Relaxed point defects in PSe (P21/c)

Each is one defect in a periodic cell, named by the atoms that it adds and removes. Nearby atoms may have rearranged, and its site needn't be the most stable one. Unless it was free, the lattice is the bulk crystal's, which may come from another functional.

P in place of one Se atom (P33Se31, charge +1), loosely relaxed in r2SCAN+rVV10:
64
Lattice="-6.2172 0 -10.3264 11.1446 -7.3282 -0.0008 -11.1446 -7.3282 0.0008" pbc="T T T"
P 1.015 -5.101 -9.814
P -10.12 -5.034 -9.821
Se -8.821 -10.59 -9.66
Se -8.72 -3.252 -9.593
Se -5.555 -8.905 -9.183
Se -5.482 -1.713 -9.161
P -15.129 -7.349 -8.721
Se -0.844 -4.527 -8.658
P -3.963 -7.341 -8.638
Se -11.938 -4.446 -8.605
Se -10.857 -7.881 -8.432
P -9.128 -6.383 -8.408
Se 0.325 -7.924 -8.311
P 2.012 -6.387 -8.342
P -5.518 -13.326 -7.909
P -5.455 -5.97 -7.802
P -9.479 -9.562 -7.73
P 1.769 -9.583 -7.653
P -5.82 -10.117 -7.265
Se -4.124 -11.653 -7.225
P -5.711 -2.802 -7.13
Se -4.046 -4.345 -7.016
Se -14.058 -8.129 -6.891
P 0.195 -3.612 -6.863
P 0.303 -10.976 -6.796
Se -2.96 -8.253 -6.828
Se -9.286 -5.277 -6.407
Se 1.803 -5.183 -6.398
Se 4.959 -7.022 -5.981
Se -6.202 -7.043 -5.923
P -4.86 -8.86 -5.739
P -4.742 -1.431 -5.721
P -1.434 -13.191 -4.63
P -1.401 -5.944 -4.648
Se -11.23 -7.677 -4.463
Se 0.016 -7.704 -4.429
Se -8.33 -9.349 -3.941
Se 3.116 -9.321 -3.931
P -6.714 -10.899 -3.781
Se -3.269 -13.817 -3.46
P -6.413 -3.578 -3.505
Se -3.209 -6.584 -3.443
P -0.424 -11.925 -3.158
Se -2.104 -10.373 -3.157
P -0.411 -4.615 -3.212
Se -2.12 -3.088 -3.222
P -7.88 -5.016 -2.721
P -0.642 -8.748 -2.504
P -0.737 -1.405 -2.537
P 3.844 -4.795 -2.055
P -8.214 -8.154 -1.985
P 2.897 -8.214 -1.957
Se -6.463 -6.72 -2.044
P -5.729 -10.603 -1.826
Se 4.751 -6.832 -1.824
Se 5.743 -10.078 -1.659
P 8.935 -7.368 -1.662
P -2.114 -7.378 -1.632
Se -0.636 -13.099 -1.204
Se -0.581 -5.731 -1.222
Se 2.559 -11.403 -0.773
Se 2.327 -3.878 -0.61
P 3.865 -9.566 -0.492
P -7.272 -9.509 -0.538

Se in place of one P atom (P31Se33, charge -1), loosely relaxed in r2SCAN+rVV10:
64
Lattice="-6.2172 0 -10.3264 11.1446 -7.3282 -0.0008 -11.1446 -7.3282 0.0008" pbc="T T T"
P 1.009 -5.051 -9.762
P -10.252 -5.053 -9.747
Se -8.804 -10.547 -9.59
Se -8.831 -3.281 -9.616
Se -5.986 -8.484 -9.503
P -4.371 -6.973 -9.065
Se -5.508 -1.561 -9.052
Se -0.898 -11.753 -8.504
Se -0.806 -4.483 -8.534
P -15.016 -7.404 -8.44
Se -10.895 -7.909 -8.262
Se 0.374 -7.865 -8.31
P -9.214 -6.365 -8.338
P 2.082 -6.345 -8.349
P -5.753 -5.788 -7.901
Se -5.398 -10.186 -7.756
P 1.749 -9.573 -7.663
P -5.234 -13.283 -7.552
P -9.413 -9.547 -7.631
Se -3.043 -7.775 -7.408
Se -4.218 -4.305 -7.097
P -5.857 -2.735 -7.109
P 0.26 -10.914 -6.756
P 0.302 -3.628 -6.756
Se -2.952 -1.038 -6.61
Se -3.831 -11.997 -6.427
Se -9.328 -5.214 -6.358
Se 1.926 -5.196 -6.372
P -4.693 -8.738 -6.165
Se -6.273 -7.103 -6.111
Se 4.883 -7.092 -5.857
P -4.9 -1.551 -5.557
P -1.499 -5.882 -4.718
Se -0.139 -7.685 -4.562
P -1.298 -13.294 -4.542
Se -11.051 -7.737 -4.267
Se -8.031 -9.395 -3.967
Se 2.976 -9.451 -3.932
P -6.484 -11.024 -3.579
Se -3.316 -6.54 -3.54
P -6.593 -3.72 -3.5
Se -3.179 -13.9 -3.411
Se -2.097 -10.439 -3.206
P -0.487 -4.603 -3.246
Se -2.139 -3.026 -3.209
P -0.392 -11.96 -3.055
P 3.195 -5.064 -2.679
P -0.714 -8.727 -2.603
P -8.022 -5.084 -2.56
P -0.675 -1.465 -2.396
P -8.194 -8.288 -1.958
P 2.861 -8.252 -1.983
Se 4.594 -6.758 -2.027
Se -6.543 -6.718 -1.959
Se -5.357 -10.206 -1.795
Se 5.681 -10.172 -1.746
P -2.219 -7.376 -1.741
P 8.983 -7.401 -1.576
Se -0.68 -5.739 -1.285
Se -0.628 -13.095 -1.081
Se 2.579 -4.029 -0.743
Se 2.533 -11.368 -0.61
P -7.15 -9.591 -0.558
P 3.881 -9.541 -0.524

Se in place of one P atom (P31Se33, charge -3), loosely relaxed in r2SCAN+rVV10:
64
Lattice="-6.2172 0 -10.3264 11.1446 -7.3282 -0.0008 -11.1446 -7.3282 0.0008" pbc="T T T"
Se -6.36 -8.455 -9.75
P -9.976 -5.093 -9.786
P 0.959 -5.093 -9.795
Se -8.828 -10.603 -9.564
Se -8.645 -3.278 -9.535
Se -5.402 -1.361 -9.125
P -4.728 -7.136 -9.046
Se -11.916 -4.547 -8.709
Se -0.911 -4.57 -8.625
P -14.838 -7.261 -8.49
Se -10.912 -7.862 -8.377
Se 0.303 -7.937 -8.382
P -9.1 -6.435 -8.273
P 1.979 -6.37 -8.341
P -5.904 -5.778 -7.769
P -4.897 -12.96 -7.654
P -9.533 -9.566 -7.66
P 1.7 -9.597 -7.641
Se -3.56 -8.308 -7.475
Se -4.254 -4.242 -7.231
P -5.808 -2.583 -7.239
P 0.201 -10.997 -6.867
P 0.137 -3.647 -6.846
Se -3.252 -11.906 -6.684
Se -6.542 -10.4 -6.67
Se -2.852 -1.025 -6.698
Se 1.747 -5.216 -6.38
Se -9.344 -5.231 -6.34
P -5.106 -8.961 -5.9
Se -6.301 -6.906 -5.86
Se 5.165 -6.786 -5.909
P -4.852 -1.394 -5.675
P -1.614 -6.007 -4.808
Se -0.176 -7.768 -4.679
P -1.209 -13.349 -4.559
Se -10.949 -7.794 -4.228
Se 3.09 -9.392 -3.941
Se -7.84 -9.298 -3.874
P -6.21 -10.861 -3.45
Se -3.29 -6.694 -3.468
P -6.511 -3.687 -3.488
Se -3.094 -13.972 -3.442
P -0.51 -4.659 -3.436
Se -2.155 -3.052 -3.323
Se -2.054 -10.5 -3.163
P -0.36 -12.018 -3.026
P 3.379 -4.934 -2.751
P -0.583 -8.797 -2.659
P -7.957 -5.025 -2.507
P -0.644 -1.585 -2.43
Se 4.707 -6.687 -2.061
P 2.954 -8.151 -2.005
P -8.159 -8.251 -1.857
Se -6.523 -6.635 -1.766
Se 5.75 -10.122 -1.734
P -2.034 -7.437 -1.695
P 9.046 -7.48 -1.605
Se -5.305 -10.08 -1.512
Se -0.478 -5.754 -1.452
Se -0.586 -13.17 -1.061
Se 2.607 -4.034 -0.794
Se 2.542 -11.211 -0.634
P 3.954 -9.433 -0.532
P -7.202 -9.565 -0.388

Se in place of one P atom (P31Se33, charge -2, atomic moments summing to 0.6 μB), relaxed in r2SCAN+rVV10:
64
Lattice="-6.2172 0 -10.3264 11.1446 -7.3282 -0.0008 -11.1446 -7.3282 0.0008" pbc="T T T"
P -10.042 -5.071 -9.817
P 0.964 -5.118 -9.807
Se -8.91 -10.576 -9.59
Se -5.881 -8.6 -9.567
Se -8.661 -3.291 -9.561
Se -5.394 -1.358 -9.134
P -4.393 -7.146 -8.835
Se -0.931 -4.628 -8.668
Se -11.942 -4.512 -8.68
P -14.849 -7.244 -8.488
Se 0.333 -7.943 -8.353
Se -10.969 -7.845 -8.391
P -9.145 -6.436 -8.342
P 1.995 -6.362 -8.327
P -5.737 -5.762 -7.778
P -9.643 -9.565 -7.668
P 1.739 -9.614 -7.651
P -4.92 -12.96 -7.636
Se -4.168 -4.176 -7.204
P -5.79 -2.576 -7.247
Se -6.36 -10.062 -7.092
Se -3.275 -8.174 -7.14
P 0.061 -3.679 -6.869
P 0.24 -11.007 -6.85
Se -2.865 -0.991 -6.684
Se -3.317 -11.874 -6.637
Se -9.31 -5.263 -6.383
Se 1.736 -5.176 -6.388
P -5.066 -8.822 -5.871
Se 5.118 -6.8 -5.919
Se -6.204 -6.793 -5.812
P -4.863 -1.386 -5.666
P -1.564 -5.982 -4.729
P -1.258 -13.357 -4.578
Se -0.136 -7.744 -4.601
Se -11 -7.805 -4.241
Se 3.067 -9.44 -3.97
Se -7.993 -9.343 -3.919
P -6.44 -10.978 -3.559
P -6.483 -3.681 -3.483
Se -3.291 -6.666 -3.44
Se 8.012 -6.628 -3.429
P -0.5 -4.655 -3.327
Se -2.052 -10.49 -3.199
Se -2.154 -3.072 -3.23
P -0.358 -12.026 -3.074
P 3.212 -5.023 -2.716
P -0.633 -8.795 -2.627
P -7.933 -5.062 -2.575
P -0.661 -1.546 -2.399
Se 4.609 -6.721 -2.06
P 2.88 -8.218 -2.039
P -8.179 -8.267 -1.898
Se -6.503 -6.703 -1.873
Se -5.359 -10.206 -1.72
Se 5.707 -10.099 -1.694
P -2.089 -7.444 -1.684
P 9.016 -7.449 -1.591
Se -0.537 -5.779 -1.351
Se -0.598 -13.142 -1.089
Se 2.547 -4.034 -0.773
Se 2.529 -11.322 -0.675
P -7.168 -9.608 -0.495
P 3.859 -9.485 -0.533
